Relaxed structures from a DFT study of a proton bound to O at the 180° domain wall on (21-30) in wurtzite ZnO

They can include metastable forms and reference structures, such as a clean host or a free molecule. Learned potentials proposed many of the starting structures, and made any amorphous part.

The defect with the wall at one place (HO108Zn108, charge +1), relaxed in r2SCAN+rVV10:
217
Lattice="10.3901 0 0 0 8.5351 0 -0.0003 3.0373 28.6637" pbc="T T T"
O 2.867 0.247 0.394
O 8.064 0.246 0.393
Zn 4.894 0.255 0.401
Zn 10.091 0.255 0.4
O 0.27 2.065 0.754
Zn 2.298 2.054 0.76
O 5.466 2.064 0.755
Zn 7.494 2.053 0.76
O 2.868 5.74 1.465
Zn 4.893 5.741 1.474
O 8.064 5.74 1.465
Zn 10.089 5.741 1.474
O 0.293 7.564 1.796
Zn 2.266 7.56 1.783
O 5.489 7.564 1.795
Zn 7.461 7.56 1.782
O 2.889 2.689 2.506
Zn 4.86 2.688 2.493
O 8.085 2.689 2.506
Zn 10.055 2.688 2.494
Zn 2.265 4.515 2.846
Zn 7.46 4.515 2.845
O 0.293 4.511 2.86
O 5.489 4.51 2.858
Zn 4.856 8.179 3.548
Zn 10.052 8.179 3.55
O 2.887 8.177 3.555
O 8.083 8.177 3.553
O 0.291 1.468 3.91
Zn 2.261 1.466 3.904
O 5.486 1.467 3.908
Zn 7.456 1.466 3.903
O 2.887 5.125 4.617
Zn 4.857 5.125 4.606
O 8.084 5.125 4.615
Zn 10.053 5.126 4.609
Zn 2.262 6.955 4.949
Zn 7.458 6.954 4.946
O 0.291 6.954 4.959
O 5.486 6.953 4.955
O 2.886 2.077 5.672
Zn 4.857 2.076 5.655
O 8.082 2.078 5.67
Zn 10.053 2.077 5.657
O 0.289 3.904 6.022
Zn 2.26 3.905 6.008
O 5.484 3.903 6.017
Zn 7.455 3.905 6.006
O 2.884 7.564 6.724
Zn 4.855 7.566 6.697
O 8.081 7.566 6.719
Zn 10.052 7.567 6.704
O 0.286 0.858 7.078
Zn 2.257 0.857 7.062
O 5.482 0.855 7.073
Zn 7.453 0.856 7.06
O 2.882 4.516 7.783
Zn 4.853 4.515 7.757
O 8.077 4.518 7.779
Zn 10.046 4.516 7.763
O 0.283 6.344 8.126
Zn 2.254 6.343 8.11
O 5.479 6.343 8.117
Zn 7.451 6.347 8.107
O 2.88 1.467 8.839
Zn 4.851 1.466 8.813
O 8.071 1.466 8.838
Zn 10.041 1.472 8.817
O 0.28 3.299 9.189
Zn 2.25 3.293 9.166
O 5.473 3.294 9.179
Zn 7.443 3.294 9.16
Zn 4.831 6.962 9.842
O 2.863 6.952 9.895
O 8.074 6.958 9.886
Zn 10.045 6.965 9.856
O 0.274 8.789 10.244
Zn 2.244 8.784 10.224
O 5.468 8.777 10.241
Zn 7.44 8.783 10.226
Zn 4.822 3.908 10.909
O 8.073 3.91 10.935
Zn 10.042 3.916 10.922
O 2.855 3.909 10.952
Zn 7.428 5.727 11.247
O 0.258 5.75 11.31
Zn 2.232 5.735 11.284
O 5.461 5.732 11.26
O 2.85 9.389 12.009
Zn 4.818 9.399 11.969
O 8.074 9.391 12.003
Zn 10.046 9.407 11.982
Zn 2.231 2.687 12.337
O 5.474 2.686 12.31
Zn 7.442 2.682 12.305
O 0.26 2.709 12.366
O 2.897 6.354 13.045
Zn 4.919 6.429 12.964
Zn 9.903 6.445 12.951
O 7.959 6.343 13.06
O 0.255 8.178 13.415
Zn 2.227 8.169 13.408
O 5.456 8.224 13.424
Zn 7.423 8.211 13.414
Zn 4.941 3.178 14.091
Zn 9.949 3.212 14.102
O 2.92 3.255 14.1
O 7.992 3.307 14.109
H 1.006 5.208 14.41
Zn 3.064 5.115 14.49
O 5.321 5.13 14.477
Zn 7.356 5.126 14.476
O 0.042 5.159 14.462
O 2.853 8.77 15.173
Zn 4.822 8.778 15.207
O 8.089 8.776 15.171
Zn 10.062 8.799 15.194
O 0.253 2.098 15.509
Zn 2.282 2.068 15.508
O 5.461 2.051 15.544
Zn 7.486 2.053 15.524
O 7.967 5.727 16.225
O 2.89 5.742 16.262
Zn 9.984 5.818 16.324
Zn 5.005 5.778 16.355
O 0.261 7.579 16.587
Zn 2.293 7.55 16.589
O 5.47 7.6 16.604
Zn 7.498 7.583 16.592
Zn 0.303 2.704 17.392
O 2.33 2.674 17.361
Zn 5.508 2.667 17.413
O 7.532 2.658 17.373
O 10.095 4.508 17.733
Zn 2.919 4.465 17.771
O 4.95 4.481 17.767
Zn 8.061 4.467 17.767
O 2.337 8.165 18.435
O 7.545 8.168 18.446
Zn 0.32 8.19 18.482
Zn 5.523 8.186 18.499
Zn 2.931 9.988 18.778
O 4.903 9.997 18.795
Zn 8.142 9.989 18.794
O 10.113 10.011 18.773
Zn 0.34 5.12 19.495
O 2.31 5.116 19.482
Zn 5.541 5.119 19.534
O 7.508 5.12 19.495
Zn 2.936 6.945 19.844
O 4.908 6.942 19.843
O 10.11 6.946 19.833
Zn 8.14 6.945 19.853
O 2.314 10.603 20.53
O 7.508 10.605 20.537
Zn 0.346 10.611 20.56
Zn 5.538 10.609 20.57
Zn 2.933 3.893 20.909
O 4.903 3.894 20.906
Zn 8.137 3.892 20.913
O 10.106 3.901 20.887
Zn 0.342 7.557 21.614
O 2.311 7.554 21.591
Zn 5.535 7.556 21.621
O 7.505 7.555 21.595
O 4.906 9.381 21.949
O 10.102 9.384 21.94
Zn 2.934 9.383 21.953
Zn 8.13 9.383 21.959
O 2.306 4.509 22.649
Zn 0.337 4.509 22.662
Zn 5.533 4.507 22.674
O 7.503 4.509 22.651
Zn 2.934 6.336 23.012
O 4.904 6.334 23.005
Zn 8.129 6.336 23.015
O 10.1 6.336 22.999
Zn 0.334 9.992 23.717
O 2.306 9.992 23.703
Zn 5.529 9.992 23.723
O 7.502 9.992 23.706
Zn 2.933 3.284 24.06
O 4.902 3.284 24.059
Zn 8.13 3.285 24.062
O 10.099 3.286 24.05
Zn 0.336 6.947 24.768
O 2.306 6.944 24.76
Zn 5.531 6.946 24.772
O 7.501 6.944 24.762
Zn 2.934 8.769 25.115
O 4.903 8.77 25.116
Zn 8.13 8.769 25.117
O 10.099 8.771 25.111
Zn 0.332 3.896 25.822
O 2.303 3.901 25.808
Zn 5.527 3.896 25.827
O 7.499 3.9 25.81
Zn 2.931 5.723 26.176
O 4.902 5.721 26.166
Zn 8.127 5.723 26.177
O 10.097 5.722 26.164
Zn 0.331 9.386 26.884
O 2.304 9.382 26.87
Zn 5.526 9.386 26.887
O 7.498 9.382 26.872
Zn 2.897 11.205 27.194
O 4.923 11.205 27.205
Zn 8.094 11.204 27.195
O 10.119 11.206 27.202
O 2.326 6.347 27.915
O 7.522 6.347 27.916
Zn 0.299 6.358 27.91
Zn 5.494 6.358 27.912
Zn 2.896 8.157 28.267
O 4.923 8.164 28.275
Zn 8.092 8.156 28.267
O 10.12 8.165 28.274

The defect with the wall at one place (HO108Zn108, charge +1), relaxed in r2SCAN+rVV10:
217
Lattice="10.3901 0 0 0 8.5351 0 -0.0003 3.0373 28.6637" pbc="T T T"
O 2.869 0.245 0.393
O 8.066 0.245 0.394
Zn 4.896 0.255 0.402
Zn 10.093 0.255 0.402
O 0.272 2.065 0.753
Zn 2.3 2.052 0.758
O 5.468 2.064 0.753
Zn 7.495 2.052 0.758
O 2.869 5.738 1.466
Zn 4.894 5.74 1.475
O 8.065 5.738 1.466
Zn 10.09 5.74 1.476
O 0.294 7.563 1.797
Zn 2.267 7.558 1.783
O 5.49 7.563 1.796
Zn 7.462 7.558 1.783
O 2.89 2.687 2.505
Zn 4.86 2.687 2.491
O 8.085 2.687 2.504
Zn 10.056 2.687 2.493
Zn 2.265 4.513 2.847
Zn 7.46 4.513 2.846
O 0.294 4.509 2.861
O 5.489 4.509 2.859
Zn 4.856 8.177 3.548
O 2.887 8.175 3.555
O 8.083 8.175 3.554
Zn 10.052 8.177 3.551
O 0.29 1.466 3.909
Zn 2.26 1.464 3.902
O 5.485 1.466 3.907
Zn 7.455 1.464 3.902
O 2.886 5.123 4.619
Zn 4.856 5.123 4.607
O 8.083 5.123 4.617
Zn 10.052 5.123 4.611
Zn 2.261 6.953 4.949
Zn 7.457 6.952 4.947
O 0.289 6.952 4.961
O 5.485 6.951 4.955
O 2.885 2.076 5.671
Zn 4.856 2.074 5.653
O 8.081 2.076 5.67
Zn 10.052 2.075 5.656
O 0.287 3.901 6.024
Zn 2.258 3.902 6.01
O 5.483 3.9 6.018
Zn 7.453 3.903 6.007
O 2.881 7.562 6.725
Zn 4.853 7.563 6.698
O 8.079 7.563 6.721
Zn 10.05 7.563 6.706
O 0.283 0.855 7.077
Zn 2.255 0.855 7.061
O 5.479 0.853 7.072
Zn 7.45 0.854 7.058
O 2.879 4.512 7.785
Zn 4.85 4.511 7.758
O 8.073 4.514 7.782
Zn 10.043 4.512 7.765
O 0.28 6.34 8.129
Zn 2.25 6.34 8.11
O 5.475 6.34 8.117
Zn 7.447 6.343 8.107
O 2.876 1.466 8.838
Zn 4.847 1.465 8.811
O 8.066 1.464 8.836
Zn 10.036 1.469 8.814
O 0.276 3.295 9.193
Zn 2.246 3.292 9.171
O 5.468 3.292 9.183
Zn 7.438 3.292 9.163
Zn 4.826 6.957 9.842
O 2.858 6.948 9.895
O 8.069 6.954 9.887
Zn 10.039 6.959 9.859
O 0.269 8.785 10.241
Zn 2.239 8.78 10.219
O 5.462 8.773 10.237
Zn 7.434 8.779 10.223
Zn 4.815 3.907 10.911
O 8.068 3.906 10.939
Zn 10.036 3.911 10.926
O 2.847 3.907 10.958
O 0.25 5.746 11.315
Zn 2.223 5.734 11.287
O 5.459 5.73 11.261
Zn 7.427 5.724 11.252
O 2.842 9.389 12.003
Zn 4.809 9.397 11.961
O 8.068 9.391 11.996
Zn 10.039 9.402 11.977
Zn 2.223 2.685 12.346
O 5.466 2.681 12.312
Zn 7.435 2.68 12.311
O 0.251 2.702 12.373
O 2.895 6.358 13.044
Zn 4.92 6.429 12.966
Zn 9.904 6.427 12.969
O 7.954 6.341 13.068
O 0.247 8.173 13.41
Zn 2.218 8.171 13.4
O 5.452 8.228 13.418
Zn 7.421 8.214 13.408
O 2.91 3.245 14.11
Zn 4.933 3.173 14.09
Zn 9.922 3.201 14.101
O 7.969 3.299 14.118
O 0.018 5.143 14.476
Zn 3.064 5.108 14.473
O 5.304 5.129 14.48
Zn 7.336 5.122 14.474
H 0.983 5.17 14.463
O 2.845 8.773 15.163
Zn 4.811 8.777 15.193
O 8.076 8.784 15.166
Zn 10.047 8.778 15.187
O 0.262 2.087 15.516
Zn 2.235 2.068 15.54
O 5.474 2.053 15.561
Zn 7.442 2.057 15.57
O 7.984 5.723 16.229
O 2.911 5.733 16.268
Zn 4.928 5.777 16.386
Zn 9.935 5.779 16.38
O 0.247 7.557 16.575
Zn 2.274 7.552 16.564
O 5.457 7.599 16.589
Zn 7.479 7.584 16.571
O 2.846 2.681 17.273
Zn 4.872 2.699 17.302
O 8.074 2.686 17.285
Zn 10.1 2.707 17.292
O 0.26 4.525 17.641
Zn 2.289 4.488 17.652
O 5.466 4.491 17.685
Zn 7.489 4.476 17.673
O 2.337 8.154 18.415
O 7.541 8.166 18.427
Zn 0.317 8.185 18.462
Zn 5.518 8.198 18.478
Zn 2.896 9.963 18.809
O 4.921 9.995 18.804
Zn 8.117 9.972 18.819
O 10.142 9.995 18.788
Zn 0.321 5.126 19.541
O 2.34 5.117 19.491
O 7.543 5.123 19.505
Zn 5.523 5.128 19.564
Zn 2.943 6.939 19.831
Zn 8.14 6.946 19.84
O 10.112 6.95 19.828
O 4.917 6.95 19.831
O 2.317 10.604 20.539
O 7.512 10.607 20.541
Zn 0.348 10.607 20.556
Zn 5.541 10.609 20.559
Zn 2.941 3.895 20.899
O 4.911 3.893 20.91
Zn 8.14 3.896 20.908
O 10.109 3.894 20.897
Zn 0.351 7.562 21.61
O 2.32 7.557 21.581
Zn 5.543 7.563 21.614
O 7.512 7.559 21.588
O 4.914 9.386 21.95
O 10.108 9.385 21.945
Zn 2.944 9.381 21.96
Zn 8.137 9.383 21.964
O 2.315 4.507 22.646
Zn 0.347 4.509 22.671
Zn 5.542 4.509 22.68
O 7.51 4.508 22.652
Zn 2.939 6.336 23.003
O 4.911 6.337 22.997
Zn 8.136 6.338 23.007
O 10.107 6.337 22.993
Zn 0.341 9.993 23.72
O 2.312 9.992 23.705
Zn 5.536 9.993 23.724
O 7.508 9.994 23.708
Zn 2.94 3.285 24.059
O 4.909 3.285 24.06
Zn 8.137 3.286 24.063
O 10.106 3.286 24.055
Zn 0.342 6.947 24.764
O 2.312 6.943 24.753
Zn 5.537 6.947 24.766
O 7.507 6.944 24.756
Zn 2.94 8.767 25.116
O 4.909 8.77 25.115
Zn 8.135 8.768 25.118
O 10.105 8.77 25.113
Zn 0.338 3.896 25.826
O 2.308 3.9 25.808
Zn 5.533 3.897 25.83
O 7.503 3.901 25.811
Zn 2.936 5.724 26.173
O 4.906 5.723 26.162
Zn 8.131 5.724 26.174
O 10.102 5.723 26.161
Zn 0.335 9.385 26.886
O 2.307 9.38 26.87
Zn 5.53 9.386 26.887
O 7.502 9.381 26.872
Zn 2.902 11.204 27.194
O 4.927 11.205 27.206
Zn 8.097 11.204 27.196
O 10.123 11.206 27.204
O 2.329 6.345 27.912
O 7.524 6.346 27.914
Zn 0.301 6.358 27.909
Zn 5.497 6.358 27.909
Zn 2.898 8.155 28.268
O 4.926 8.164 28.275
Zn 8.095 8.155 28.268
O 10.122 8.165 28.276
